Relaxed surfaces of Mg9O11Zn2FH (P2/m)

Miller indices refer to the conventional cell with roughly a = 5.2 Å, b = 3.0 Å, c = 28.7 Å, beta = 93.5°. A slab's termination, or an adsorbate's site, needn't be the most stable one. Unless it was free, the lattice is the bulk crystal's, which may come from another functional.

A (001) slab (2 F, 2 H, 18 Mg, 22 O and 4 Zn atoms), relaxed in r2SCAN+rVV10:
48
Lattice="2.9805 0 0 0 5.1622 0 0 0 42.5427" pbc="T T F"
H 0 1.728 7.128
O 0 1.724 8.084
F 1.49 4.301 8.139
Mg 1.49 0.864 9.126
Mg 0 3.441 9.132
O 0 0 10.341
O 1.49 2.583 10.349
Mg 0 1.721 11.557
Mg 1.49 4.303 11.555
O 1.49 0.861 12.765
O 0 3.443 12.766
Mg 0 0 13.976
Mg 1.49 2.582 13.976
O 0 1.721 15.16
O 1.49 4.302 15.161
Zn 1.49 0.861 16.413
Zn 0 3.442 16.414
O 0 0 17.667
O 1.49 2.581 17.667
Mg 0 1.721 18.851
Mg 1.49 4.302 18.851
O 1.49 0.86 20.062
O 0 3.441 20.062
Mg 0 0 21.271
Mg 1.49 2.581 21.271
O 0 1.721 22.481
O 1.49 4.302 22.481
Mg 1.49 0.86 23.691
Mg 0 3.441 23.691
O 0 0 24.876
O 1.49 2.581 24.876
Zn 0 1.72 26.129
Zn 1.49 4.301 26.129
O 1.49 0.86 27.382
O 0 3.441 27.383
Mg 0 0 28.567
Mg 1.49 2.58 28.567
O 0 1.72 29.777
O 1.49 4.302 29.778
Mg 1.49 0.859 30.987
Mg 0 3.441 30.986
O 0 0 32.202
O 1.49 2.579 32.194
Mg 0 1.722 33.411
Mg 1.49 4.298 33.417
F 1.49 0.861 34.404
O 0 3.439 34.458
H 0 3.434 35.414

A (001) slab (4 F, 4 H, 36 Mg, 44 O and 8 Zn atoms), relaxed in r2SCAN+rVV10 with the first 50 atoms held:
96
Lattice="2.9805 0 0 0 5.1622 0 0 0 71.4696" pbc="T T F"
Mg 0 0 21.271
Mg 1.49 2.581 21.271
O 0 1.72 22.477
O 1.49 4.301 22.476
Mg 1.49 0.859 23.683
Mg 0 3.44 23.683
O 1.49 2.579 24.862
O 0 5.16 24.862
Zn 0 1.717 26.117
Zn 1.49 4.298 26.117
O 1.49 0.857 27.372
O 0 3.439 27.374
Mg 1.49 2.578 28.553
Mg 0 5.161 28.552
O 0 1.718 29.758
O 1.49 4.301 29.761
Mg 1.49 0.857 30.966
Mg 0 3.442 30.964
O 0 0.002 32.183
O 1.49 2.578 32.162
Mg 0 1.734 33.368
Mg 1.49 4.289 33.401
F 1.49 0.865 34.382
O 0 3.439 34.425
H 0 3.366 35.383
H 0 0.467 36.087
O 0 0.394 37.045
F 1.49 2.969 37.088
Mg 0 2.099 38.102
Mg 1.49 4.707 38.069
O 1.49 1.256 39.308
O 0 3.832 39.287
Mg 0 0.391 40.506
Mg 1.49 2.977 40.504
O 0 2.116 41.711
O 1.49 4.695 41.709
Mg 1.49 1.256 42.916
Mg 0 3.835 42.918
O 0 0.395 44.096
O 1.49 2.976 44.097
Zn 0 2.117 45.352
Zn 1.49 4.698 45.352
O 1.49 1.255 46.608
O 0 3.836 46.608
Mg 0 0.393 47.787
Mg 1.49 2.975 47.787
O 0 2.114 48.993
O 1.49 4.695 48.993
Mg 1.49 1.252 50.198
Mg 0 3.834 50.198
H 0 1.728 7.128
O 0 1.724 8.084
F 1.49 4.301 8.139
Mg 1.49 0.864 9.126
Mg 0 3.441 9.132
O 0 0 10.341
O 1.49 2.583 10.349
Mg 0 1.721 11.557
Mg 1.49 4.303 11.555
O 1.49 0.861 12.765
O 0 3.443 12.766
Mg 0 0 13.976
Mg 1.49 2.582 13.976
O 0 1.721 15.16
O 1.49 4.302 15.161
Zn 1.49 0.861 16.413
Zn 0 3.442 16.414
O 0 0 17.667
O 1.49 2.581 17.667
Mg 0 1.721 18.851
Mg 1.49 4.302 18.851
O 1.49 0.86 20.062
O 0 3.441 20.062
O 0 0.392 51.408
O 1.49 2.973 51.408
Mg 0 2.113 52.618
Mg 1.49 4.694 52.618
O 1.49 1.253 53.803
O 0 3.834 53.803
Zn 0 0.391 55.056
Zn 1.49 2.973 55.056
O 0 2.112 56.31
O 1.49 4.693 56.309
Mg 1.49 1.252 57.494
Mg 0 3.833 57.493
O 0 0.391 58.704
O 1.49 2.973 58.705
Mg 0 2.112 59.913
Mg 1.49 4.693 59.914
O 1.49 1.251 61.121
O 0 3.833 61.129
Mg 0 0.393 62.338
Mg 1.49 2.97 62.344
F 1.49 4.695 63.331
O 0 2.11 63.385
H 0 2.106 64.341
